Relaxed surfaces of Th3La2CN4 (R-3m)

Miller indices refer to the conventional cell with roughly a = 3.7 Å, c = 45.7 Å. A slab's termination, or an adsorbate's site, needn't be the most stable one. Unless it was free, the lattice is the bulk crystal's, which may come from another functional.

A (1 0 -1 10) slab (3 C, 6 La, 12 N and 9 Th atoms), relaxed in RPBE:
30
Lattice="3.7456 0 0 0 18.7317 0 0 0 21.1497" pbc="T T F"
N 0 0.177 7.96
Th 1.873 1.829 7.98
Th 1.873 5.63 7.978
N 0 11.436 7.983
Th 1.873 13.11 8.017
C 0 3.757 8.095
N 0 7.285 8.123
La 1.873 9.455 8.094
N 0 14.791 8.117
La 1.873 16.898 8.076
N 1.873 1.912 10.427
N 1.873 13.245 10.44
Th 0 3.706 10.579
C 1.873 5.621 10.575
Th 0 7.536 10.571
La 0 11.256 10.598
Th 0 14.987 10.575
La 0 18.717 10.552
N 1.873 9.33 10.723
N 1.873 16.729 10.71
N 0 3.957 13.026
N 0 15.182 13.033
La 1.873 1.787 13.055
C 0 7.485 13.055
La 1.873 13.076 13.074
Th 1.873 16.863 13.133
Th 1.873 5.612 13.171
Th 1.873 9.413 13.17
N 0 11.065 13.189
N 0 18.538 13.166

A (1 0 -1 10) slab with N added as an adsorbate (6 C, 12 La, 25 N and 18 Th atoms), relaxed in RPBE with the first 40 atoms held:
61
Lattice="7.4912 0 0 0 18.7317 0 0 0 21.1497" pbc="T T F"
N 0 0.177 6.71
N 3.746 0.177 6.71
Th 1.873 1.829 6.73
Th 5.618 1.829 6.73
Th 1.873 5.63 6.728
Th 5.618 5.63 6.728
N 0 11.436 6.733
N 3.746 11.436 6.733
C 0 3.757 6.845
C 3.746 3.757 6.845
La 1.873 9.455 6.844
La 5.618 9.455 6.844
Th 1.873 13.11 6.767
Th 5.618 13.11 6.767
La 1.873 16.898 6.826
La 5.618 16.898 6.826
N 0 7.285 6.873
N 3.746 7.285 6.873
N 0 14.791 6.867
N 3.746 14.791 6.867
N 1.873 1.912 9.177
N 5.618 1.912 9.177
N 1.873 13.245 9.19
N 5.618 13.245 9.19
Th 0 3.706 9.329
Th 3.746 3.706 9.329
C 1.873 5.621 9.325
C 5.618 5.621 9.325
Th 0 7.536 9.321
Th 3.746 7.536 9.321
La 0 11.256 9.348
La 3.746 11.256 9.348
Th 0 14.987 9.325
Th 3.746 14.987 9.325
La 0 18.717 9.302
La 3.746 18.717 9.302
N 1.873 9.33 9.473
N 5.618 9.33 9.473
N 1.873 16.729 9.46
N 5.618 16.729 9.46
C 0 7.504 11.689
La 1.87 1.809 11.832
La 5.622 1.809 11.832
N 0 3.88 11.784
N 3.746 3.938 11.808
C 3.746 7.465 11.828
La 1.849 13.092 11.826
La 5.642 13.092 11.826
N 0 15.166 11.81
N 3.746 15.201 11.794
Th 1.877 5.608 11.941
Th 5.614 5.608 11.941
N 3.746 10.994 11.912
N 0 11.086 11.918
Th 1.875 16.861 11.883
Th 5.617 16.861 11.883
N 0 18.546 11.905
N 3.746 18.547 11.906
Th 1.879 9.391 11.951
Th 5.612 9.391 11.951
N 0 7.392 13.012

A (1 0 -1 10) slab (6 C, 12 La, 24 N and 18 Th atoms), relaxed in RPBE with the first 40 atoms held:
60
Lattice="7.4912 0 0 0 18.7317 0 0 0 21.1497" pbc="T T F"
N 0 0.177 6.71
N 3.746 0.177 6.71
Th 1.873 1.829 6.73
Th 5.618 1.829 6.73
Th 1.873 5.63 6.728
Th 5.618 5.63 6.728
N 0 11.436 6.733
N 3.746 11.436 6.733
C 0 3.757 6.845
C 3.746 3.757 6.845
La 1.873 9.455 6.844
La 5.618 9.455 6.844
Th 1.873 13.11 6.767
Th 5.618 13.11 6.767
La 1.873 16.898 6.826
La 5.618 16.898 6.826
N 0 7.285 6.873
N 3.746 7.285 6.873
N 0 14.791 6.867
N 3.746 14.791 6.867
N 1.873 1.912 9.177
N 5.618 1.912 9.177
N 1.873 13.245 9.19
N 5.618 13.245 9.19
Th 0 3.706 9.329
Th 3.746 3.706 9.329
C 1.873 5.621 9.325
C 5.618 5.621 9.325
Th 0 7.536 9.321
Th 3.746 7.536 9.321
La 0 11.256 9.348
La 3.746 11.256 9.348
Th 0 14.987 9.325
Th 3.746 14.987 9.325
La 0 18.717 9.302
La 3.746 18.717 9.302
N 1.873 9.33 9.473
N 5.618 9.33 9.473
N 1.873 16.729 9.46
N 5.618 16.729 9.46
La 1.87 1.782 11.809
La 5.622 1.782 11.809
N 0 3.948 11.773
N 3.746 3.954 11.772
C 0 7.476 11.806
C 3.746 7.475 11.804
La 1.871 13.078 11.821
La 5.62 13.078 11.821
N 0 15.185 11.787
N 3.746 15.192 11.789
Th 1.873 5.61 11.922
Th 5.618 5.61 11.922
Th 1.872 9.414 11.923
Th 5.619 9.414 11.923
N 0 11.057 11.944
N 3.746 11.057 11.943
Th 1.875 16.861 11.883
Th 5.617 16.861 11.883
N 0 18.549 11.916
N 3.746 18.538 11.916
